Relaxed structures from a DFT study of (3-aminopropyl)triethoxysilane adsorbed on amorphous SiO2 with 2.1 OSiMe3 and 2.1 OH per nm²

They can include metastable forms and reference structures, such as a clean host or a free molecule. Learned potentials proposed many of the starting structures, and made any amorphous part.

A slab (C18H59NO63Si33), relaxed in r2SCAN+rVV10 with the first 34 atoms held:
174
Lattice="12.0481 0 0 -0.1842 12.0409 0 0 0 38" pbc="T T F"
H 6.495 8.504 5
H 1.397 2.37 5.221
H 5.891 4.253 5.189
H 11.44 11.547 5.236
O 0.269 11.591 5.618
O 0.771 2.226 5.933
O 8.161 3.645 6.092
H 10.633 4.226 6.212
Si 6.606 3.958 6.436
Si 6.571 8.685 6.449
Si 0.771 0.764 6.654
O 7.192 10.182 6.744
H 2.94 4.14 6.884
Si 9.444 3.98 7.027
O 5.941 2.668 7.147
O 7.549 7.546 7.092
O 5.076 8.57 7.086
O 2.237 0.405 7.21
O 6.488 5.182 7.481
O 9.145 0.083 7.704
O 11.695 0.874 7.784
O 9.067 5.368 7.81
O 3.884 10.753 7.875
O 9.703 2.679 7.951
Si 7.654 6.183 7.968
Si 7.948 10.878 8
Si 3.326 0.06 8.346
Si 10.2 1.178 8.301
Si 4.285 9.267 8.312
O 8.806 9.659 8.647
O 2.967 8.441 8.835
O 6.863 11.426 9.101
O 5.329 9.28 9.562
O 2.308 11.819 9.685
Si 3.013 4.294 8.33
O 3.009 5.89 8.46
O 4.469 1.163 8.658
Si 5.362 2.514 8.662
O 4.382 3.746 8.989
O 1.805 3.59 9.154
O 7.307 6.471 9.513
Si 2.852 7.019 9.572
O 6.538 2.607 9.78
O 10.346 1.103 9.906
Si 9.177 9.478 10.223
O 1.41 6.785 10.283
O 10.647 10.04 10.515
O 11.736 3.276 10.559
O 4.138 7.025 10.575
Si 1.304 3.312 10.672
O 9.003 7.97 10.745
Si 7.087 11.506 10.699
O 9.033 3.172 10.758
Si 10.448 2.372 10.926
Si 4.983 8.385 10.913
Si 7.596 2.447 10.998
Si 7.673 7.057 10.967
Si 2.002 0.288 11.136
O 7.944 0.865 11.078
O 8.134 10.351 11.11
O 1.968 1.92 11.22
O 0.315 11.825 11.372
O 6.414 7.949 11.527
O 1.719 4.572 11.642
Si 1.181 6.111 11.747
O 5.811 11.333 11.678
Si 11.38 10.642 11.822
O 3.996 9.239 11.868
O 7.998 5.902 12.015
O 2.747 11.606 12.261
O 10.728 1.848 12.42
O 11.721 6.102 12.353
O 0.192 9.389 12.385
O 7.039 2.816 12.469
O 1.931 7.197 12.715
Si 3.37 10.268 12.945
O 10.307 11.296 12.874
H 7.866 10.242 13.161
Si 1.125 8.478 13.349
Si 5.926 11.342 13.325
Si 10.251 0.763 13.512
O 9.177 4.216 13.582
Si 8.494 5.699 13.554
Si 7.318 1.965 13.848
H 4.319 3.226 13.812
O 7.168 10.414 13.807
O 6.177 0.801 13.863
O 8.719 1.134 13.877
Si 11.262 6.488 13.884
O 9.684 6.808 13.868
O 2.276 9.489 13.87
O 4.566 10.71 13.932
H 4.924 4.864 14.087
H 9.897 4.094 14.208
O 0.078 7.795 14.391
C 4.498 3.987 14.578
O 7.309 5.858 14.598
O 11.137 0.89 14.846
O 11.588 5.256 14.876
H 6.948 6.767 14.949
H 6.431 8.805 14.852
H 3.523 4.255 14.994
H 10.822 9.722 15.141
H 1.504 11.545 15.107
O 7.067 2.84 15.162
N 6.41 8.09 15.575
H 3.818 6.519 15.826
H 9.397 10.512 15.811
Si 5.644 3.321 15.889
H 2.077 6.789 15.915
H 5.449 7.986 15.881
H 3.166 8.173 15.908
H 4.573 1.064 15.989
C 10.465 10.335 15.968
C 1.157 11.778 16.115
Si 11.354 11.961 16.138
H 0.972 3.036 16.311
H 9.883 3.043 16.265
C 3.045 7.149 16.271
H 1.838 0.657 16.432
H 8.29 8.456 16.383
H 7.235 10.652 16.441
H 9.033 4.57 16.503
Si 11.483 4.941 16.512
C 4.853 1.838 16.706
H 1.861 4.499 16.731
C 7.247 8.52 16.704
C 9.912 3.993 16.805
H 4.844 10.178 16.754
H 1.495 10.974 16.773
C 0.946 3.937 16.929
H 6.542 5.427 16.852
H 10.572 9.747 16.884
H 3.951 2.149 17.243
C 6.059 4.531 17.239
H 10.47 7.08 17.185
H 0.178 7.227 17.195
C 6.958 9.93 17.217
H 5.534 1.393 17.438
C 11.399 6.558 17.435
H 7.114 7.792 17.51
C 5.5 10.169 17.634
C 10.966 0.733 17.712
H 9.884 0.887 17.706
H 5.158 4.833 17.779
C 3.118 7.105 17.782
H 11.445 1.698 17.882
H 9.801 3.761 17.868
H 0.958 3.632 17.978
H 6.733 4.061 17.96
H 2.968 6.083 18.146
H 7.615 10.114 18.073
H 5.411 11.178 18.053
O 4.407 7.522 18.232
H 2.345 7.734 18.233
H 11.4 6.388 18.515
H 3.258 0.008 18.605
H 11.204 0.087 18.562
Si 4.805 8.974 18.869
H 1.585 11.46 19.358
O 3.423 9.535 19.549
H 6.496 6.111 19.635
C 2.6 11.809 19.559
O 5.988 8.738 19.967
H 2.724 0.683 20.153
C 3.384 10.75 20.299
H 7.861 6.915 20.427
H 4.402 11.102 20.51
C 6.838 6.561 20.567
C 5.936 7.711 20.958
H 4.905 7.36 21.091
H 6.84 5.793 21.344
H 2.916 10.524 21.262
H 6.257 8.157 21.903

A slab (C18H59NO63Si33), relaxed in r2SCAN+rVV10 with the first 34 atoms held:
174
Lattice="12.0481 0 0 -0.1842 12.0409 0 0 0 38" pbc="T T F"
H 6.495 8.504 5
H 1.397 2.37 5.221
H 5.891 4.253 5.189
H 11.44 11.547 5.236
O 0.269 11.591 5.618
O 0.771 2.226 5.933
O 8.161 3.645 6.092
H 10.633 4.226 6.212
Si 6.606 3.958 6.436
Si 6.571 8.685 6.449
Si 0.771 0.764 6.654
O 7.192 10.182 6.744
H 2.94 4.14 6.884
Si 9.444 3.98 7.027
O 5.941 2.668 7.147
O 7.549 7.546 7.092
O 5.076 8.57 7.086
O 2.237 0.405 7.21
O 6.488 5.182 7.481
O 9.145 0.083 7.704
O 11.695 0.874 7.784
O 9.067 5.368 7.81
O 3.884 10.753 7.875
O 9.703 2.679 7.951
Si 7.654 6.183 7.968
Si 7.948 10.878 8
Si 3.326 0.06 8.346
Si 10.2 1.178 8.301
Si 4.285 9.267 8.312
O 8.806 9.659 8.647
O 2.967 8.441 8.835
O 6.863 11.426 9.101
O 5.329 9.28 9.562
O 2.308 11.819 9.685
Si 3.017 4.291 8.325
O 3.016 5.888 8.448
O 4.471 1.164 8.662
Si 5.364 2.515 8.665
O 4.385 3.747 8.99
O 1.807 3.572 9.133
O 7.349 6.427 9.544
Si 2.845 7.014 9.56
O 6.537 2.631 9.794
O 10.334 1.094 9.908
O 1.39 6.764 10.245
Si 9.203 9.493 10.213
O 10.679 10.053 10.475
O 11.754 3.254 10.558
O 4.125 7.02 10.572
Si 1.324 3.297 10.658
O 9.027 7.98 10.723
Si 7.092 11.474 10.712
O 9.048 3.174 10.764
Si 10.461 2.361 10.924
Si 4.958 8.393 10.905
Si 7.607 2.449 10.998
Si 7.681 7.104 10.973
Si 2.01 0.286 11.136
O 7.897 0.864 11.095
O 8.181 10.366 11.094
O 1.995 1.918 11.217
O 0.319 11.839 11.363
O 6.402 7.982 11.488
O 1.759 4.562 11.607
Si 1.176 6.085 11.708
O 5.836 11.229 11.702
O 3.947 9.234 11.842
Si 11.391 10.643 11.799
O 8.004 6.092 12.186
O 11.729 6.009 12.343
O 2.74 11.605 12.268
O 10.707 1.859 12.429
O 0.186 9.378 12.352
O 7.13 2.847 12.503
O 1.904 7.188 12.667
Si 3.343 10.251 12.944
O 10.342 11.292 12.865
Si 1.097 8.459 13.322
Si 5.939 11.255 13.355
Si 10.265 0.74 13.508
H 4.147 6.793 13.556
O 6.163 0.759 13.799
Si 7.32 1.877 13.813
Si 8.233 6.424 13.765
H 7.376 9.54 13.813
O 8.734 1.108 13.882
Si 11.399 6.318 13.923
O 2.244 9.467 13.855
O 4.54 10.673 13.928
O 7.211 10.498 13.95
H 4.138 2.438 14.123
O 9.819 6.406 14.101
O 7.658 7.893 14.149
H 4.517 4.161 14.229
O 0.055 7.75 14.345
C 4.495 7.025 14.564
H 4.823 8.066 14.581
H 7.533 4.429 14.743
O 11.14 0.888 14.845
C 4.282 3.27 14.817
O 7.487 5.399 14.751
H 5.356 6.397 14.789
H 1.564 11.932 14.753
O -0.038 5.177 14.88
O 7.076 2.778 15.134
H 10.884 9.727 15.118
H 7.62 7.989 15.157
H 3.33 3.443 15.323
H 2.999 5.762 15.45
H 2.558 7.467 15.44
C 3.394 6.774 15.567
C 1.335 11.876 15.819
Si 5.641 2.881 16.026
C 10.652 10.328 15.996
H 9.572 10.518 15.989
Si 11.539 11.969 16.065
H 5.001 0.486 16.185
H 10.189 3.071 16.166
H 1.783 10.956 16.202
H 2.017 0.683 16.298
H 5.58 9.288 16.293
H 9.362 4.61 16.393
H 1.358 3.011 16.513
Si 11.81 4.907 16.511
C 10.201 4.001 16.74
H 8.439 6.923 16.727
H 6.07 5.184 16.821
N 8.042 7.855 16.81
H 8.831 8.497 16.832
C 5.334 1.256 16.883
O 3.884 6.879 16.909
H 10.895 9.73 16.88
H 10.964 7.185 17.034
C 1.218 3.915 17.111
H 2.136 4.506 17.067
C 5.911 4.213 17.29
H 0.661 7.101 17.258
H 6.235 0.895 17.388
C 11.775 6.549 17.398
C 5.324 9.417 17.35
H 4.935 10.437 17.426
H 4.558 1.381 17.644
O 2.474 8.976 17.613
C 11.3 0.716 17.7
H 10.218 0.809 17.823
H 11.738 1.708 17.806
H 10.024 3.749 17.789
Si 3.938 8.249 17.79
H 6.776 3.978 17.916
H 5.033 4.3 17.936
H 7.29 10.086 17.973
H 6.573 7.129 18.099
C 7.298 7.947 18.079
H 1.073 3.612 18.152
C 6.582 9.283 18.217
H 0.79 9.908 18.241
H 2.69 11.548 18.412
H 11.677 0.095 18.518
H 11.625 6.4 18.472
C 1.758 9.618 18.66
H 7.967 7.802 18.937
H 3.117 6.01 19.188
C 2.48 10.833 19.209
O 4.181 7.786 19.341
H 6.314 9.413 19.268
H 1.561 8.899 19.465
H 3.424 10.546 19.678
C 3.566 6.654 19.953
H 1.864 11.327 19.964
H 5.393 5.529 20.093
H 2.762 7.008 20.61
C 4.6 5.891 20.749
H 4.144 5.033 21.247
H 5.048 6.535 21.508

A slab (C18H59NO63Si33), relaxed in r2SCAN+rVV10 with the first 34 atoms held:
174
Lattice="12.0481 0 0 -0.1842 12.0409 0 0 0 38" pbc="T T F"
H 6.495 8.504 5
H 1.397 2.37 5.221
H 5.891 4.253 5.189
H 11.44 11.547 5.236
O 0.269 11.591 5.618
O 0.771 2.226 5.933
O 8.161 3.645 6.092
H 10.633 4.226 6.212
Si 6.606 3.958 6.436
Si 6.571 8.685 6.449
Si 0.771 0.764 6.654
O 7.192 10.182 6.744
H 2.94 4.14 6.884
Si 9.444 3.98 7.027
O 5.941 2.668 7.147
O 7.549 7.546 7.092
O 5.076 8.57 7.086
O 2.237 0.405 7.21
O 6.488 5.182 7.481
O 9.145 0.083 7.704
O 11.695 0.874 7.784
O 9.067 5.368 7.81
O 3.884 10.753 7.875
O 9.703 2.679 7.951
Si 7.654 6.183 7.968
Si 7.948 10.878 8
Si 3.326 0.06 8.346
Si 10.2 1.178 8.301
Si 4.285 9.267 8.312
O 8.806 9.659 8.647
O 2.967 8.441 8.835
O 6.863 11.426 9.101
O 5.329 9.28 9.562
O 2.308 11.819 9.685
Si 3.016 4.291 8.325
O 3.014 5.888 8.449
O 4.471 1.165 8.662
Si 5.364 2.516 8.665
O 4.384 3.748 8.989
O 1.807 3.573 9.134
O 7.349 6.426 9.545
Si 2.843 7.015 9.561
O 6.536 2.632 9.793
O 10.334 1.094 9.908
O 1.389 6.765 10.246
Si 9.204 9.492 10.213
O 10.681 10.048 10.476
O 11.753 3.254 10.558
O 4.124 7.02 10.573
Si 1.323 3.297 10.658
O 9.026 7.979 10.724
Si 7.093 11.473 10.712
O 9.047 3.173 10.764
Si 10.46 2.36 10.924
Si 4.957 8.394 10.905
Si 7.606 2.45 10.998
Si 7.679 7.104 10.973
Si 2.01 0.285 11.137
O 7.895 0.865 11.096
O 8.183 10.367 11.094
O 1.992 1.917 11.218
O 0.319 11.836 11.364
O 6.401 7.984 11.487
O 1.754 4.563 11.609
Si 1.173 6.086 11.71
O 5.837 11.226 11.702
O 3.946 9.234 11.841
Si 11.39 10.64 11.8
O 7.997 6.094 12.19
O 11.727 6.014 12.346
O 2.741 11.605 12.269
O 10.707 1.859 12.43
O 0.182 9.377 12.361
O 7.128 2.849 12.501
O 1.905 7.189 12.667
Si 3.344 10.251 12.944
O 10.338 11.292 12.862
Si 1.099 8.458 13.327
Si 5.94 11.255 13.354
Si 10.261 0.739 13.507
H 4.145 6.793 13.584
O 6.16 0.76 13.795
Si 7.316 1.878 13.811
Si 8.225 6.432 13.768
H 7.375 9.541 13.819
O 8.732 1.11 13.882
Si 11.391 6.325 13.925
O 2.246 9.467 13.857
O 4.542 10.672 13.928
O 7.213 10.501 13.951
H 4.129 2.43 14.125
O 9.812 6.444 14.094
H 4.501 4.154 14.241
O 7.628 7.892 14.154
O 0.063 7.747 14.354
C 4.485 7.022 14.595
H 4.809 8.064 14.617
H 7.528 4.427 14.741
O 11.134 0.883 14.846
C 4.271 3.259 14.823
O 7.498 5.398 14.759
H 5.346 6.396 14.824
H 1.547 11.907 14.775
O -0.069 5.173 14.882
O 7.069 2.778 15.132
H 10.857 9.718 15.105
H 7.569 7.984 15.16
H 3.321 3.424 15.334
H 2.99 5.75 15.469
H 2.538 7.452 15.454
C 3.377 6.764 15.589
C 1.309 11.848 15.839
Si 5.634 2.869 16.027
C 10.613 10.319 15.981
H 9.535 10.516 15.954
Si 11.512 11.953 16.068
H 5.004 0.47 16.176
H 10.166 3.053 16.157
H 1.749 10.925 16.222
H 1.992 0.652 16.325
H 5.504 9.321 16.329
H 9.329 4.586 16.396
H 1.326 3.004 16.511
Si 11.776 4.897 16.511
C 10.173 3.979 16.736
H 8.376 6.929 16.738
H 6.077 5.166 16.83
N 7.974 7.86 16.822
H 8.76 8.505 16.844
C 5.337 1.238 16.877
O 3.855 6.873 16.936
H 10.835 9.716 16.867
H 10.911 7.166 17.036
C 1.187 3.908 17.109
H 2.105 4.499 17.063
C 5.897 4.198 17.296
H 0.608 7.097 17.262
H 6.241 0.878 17.376
C 11.728 6.536 17.401
C 5.256 9.427 17.39
H 4.864 10.444 17.49
H 4.563 1.355 17.642
O 2.41 8.952 17.628
C 11.26 0.696 17.701
H 10.178 0.805 17.808
H 11.712 1.681 17.82
H 10 3.72 17.784
Si 3.881 8.243 17.819
H 6.747 3.953 17.94
H 5.008 4.295 17.924
H 7.229 10.086 18.005
H 6.509 7.129 18.112
C 7.234 7.946 18.095
H 1.044 3.604 18.15
C 6.521 9.283 18.246
H 0.705 9.856 18.239
H 11.616 0.065 18.522
H 11.577 6.386 18.474
H 2.579 11.516 18.47
C 1.668 9.571 18.672
H 7.907 7.795 18.949
H 3.025 6.023 19.217
H 6.26 9.404 19.3
C 2.365 10.786 19.252
O 4.116 7.782 19.371
H 1.464 8.838 19.462
H 3.305 10.503 19.732
C 3.494 6.654 19.981
H 1.73 11.26 20.004
H 5.304 5.498 20.085
H 2.705 7.013 20.652
C 4.527 5.868 20.756
H 4.065 5.013 21.255
H 4.996 6.499 21.512

A slab (C9H36O60Si32), relaxed in r2SCAN+rVV10 with the first 34 atoms held:
137
Lattice="12.0481 0 0 -0.1842 12.0409 0 0 0 31" pbc="T T F"
H 6.495 8.504 5
H 1.397 2.37 5.221
H 5.891 4.253 5.189
H 11.44 11.547 5.236
O 0.269 11.591 5.618
O 0.771 2.226 5.933
O 8.161 3.645 6.092
H 10.633 4.226 6.212
Si 6.606 3.958 6.436
Si 6.571 8.685 6.449
Si 0.771 0.764 6.654
O 7.192 10.182 6.744
H 2.94 4.14 6.884
Si 9.444 3.98 7.027
O 5.941 2.668 7.147
O 7.549 7.546 7.092
O 5.076 8.57 7.086
O 2.237 0.405 7.21
O 6.488 5.182 7.481
O 9.145 0.083 7.704
O 11.695 0.874 7.784
O 9.067 5.368 7.81
O 3.884 10.753 7.875
O 9.703 2.679 7.951
Si 7.654 6.183 7.968
Si 7.948 10.878 8
Si 3.326 0.06 8.346
Si 10.2 1.178 8.301
Si 4.285 9.267 8.312
O 8.806 9.659 8.647
O 2.967 8.441 8.835
O 6.863 11.426 9.101
O 5.329 9.28 9.562
O 2.308 11.819 9.685
Si 3.015 4.295 8.331
O 3.026 5.892 8.457
O 4.472 1.161 8.659
Si 5.366 2.512 8.666
O 4.381 3.741 8.991
O 1.801 3.606 9.159
O 7.302 6.466 9.514
Si 2.861 7.019 9.569
O 6.539 2.615 9.791
O 10.342 1.098 9.906
Si 9.188 9.475 10.215
O 1.418 6.787 10.275
O 10.67 10.016 10.477
O 11.732 3.27 10.566
O 4.141 7.03 10.579
Si 1.3 3.316 10.676
O 9.003 7.966 10.739
Si 7.092 11.493 10.704
O 9.038 3.165 10.787
Si 10.452 2.358 10.936
Si 4.975 8.397 10.919
Si 7.596 2.44 11.012
Si 7.667 7.069 10.958
Si 2.002 0.293 11.134
O 7.939 0.86 11.075
O 8.156 10.352 11.104
O 1.97 1.926 11.217
O 0.31 11.833 11.35
O 6.409 7.951 11.53
O 1.702 4.578 11.65
Si 1.178 6.123 11.739
O 5.833 11.3 11.699
Si 11.397 10.626 11.783
O 3.982 9.245 11.87
O 7.987 5.913 12.02
O 11.706 6.148 12.315
O 0.232 9.385 12.332
O 2.74 11.612 12.261
O 10.741 1.828 12.429
O 7.057 2.803 12.494
O 1.931 7.193 12.723
O 10.301 11.255 12.822
Si 3.365 10.28 12.955
Si 1.136 8.493 13.338
H 7.909 10.248 13.279
Si 5.939 11.3 13.352
Si 10.262 0.709 13.49
Si 8.503 5.763 13.549
O 9.107 4.273 13.743
O 9.691 6.854 13.837
O 6.191 0.771 13.871
O 8.731 1.08 13.854
Si 7.336 1.922 13.858
Si 11.271 6.532 13.852
O 2.271 9.503 13.882
O 7.143 10.344 13.856
O 4.555 10.714 13.939
H 4.069 3.355 14.316
H 9.924 4.214 14.253
H 5.1 4.791 14.266
O 0.067 7.838 14.373
H 6.825 6.875 14.508
O 7.284 6.034 14.582
O 11.153 0.763 14.823
O 11.589 5.278 14.811
C 4.594 4.091 14.932
O 7.138 2.787 15.186
H 10.479 9.695 15.252
H 3.843 4.65 15.497
H 8.993 10.536 15.708
H 0.396 2.596 15.798
H 1.877 3.548 15.841
H 1.178 10.945 15.876
C 10.028 10.344 16.005
H 4.651 1.075 16.104
Si 5.814 3.267 16.077
Si 10.985 11.924 16.242
C 0.926 3.376 16.348
Si 11.968 4.932 16.403
H 1.803 6.53 16.559
C 0.717 11.572 16.643
H 1.487 0.45 16.716
H 9.727 3.936 16.802
C 5.031 1.766 16.86
H 9.999 9.785 16.944
H 6.934 5.28 16.961
C 0.891 6.342 17.13
H 0.314 7.269 17.144
H 9.345 1.217 17.226
H 9.761 5.642 17.246
C 10.337 4.713 17.273
H 1.144 3 17.351
C 6.449 4.408 17.399
H 5.743 1.222 17.486
H 4.192 2.063 17.496
C 10.346 0.921 17.551
H 0.805 11.042 17.596
H 10.91 1.83 17.766
H 7.175 3.895 18.034
H 5.633 4.752 18.04
H 1.183 6.11 18.157
H 10.468 4.436 18.322
H 10.243 0.362 18.484
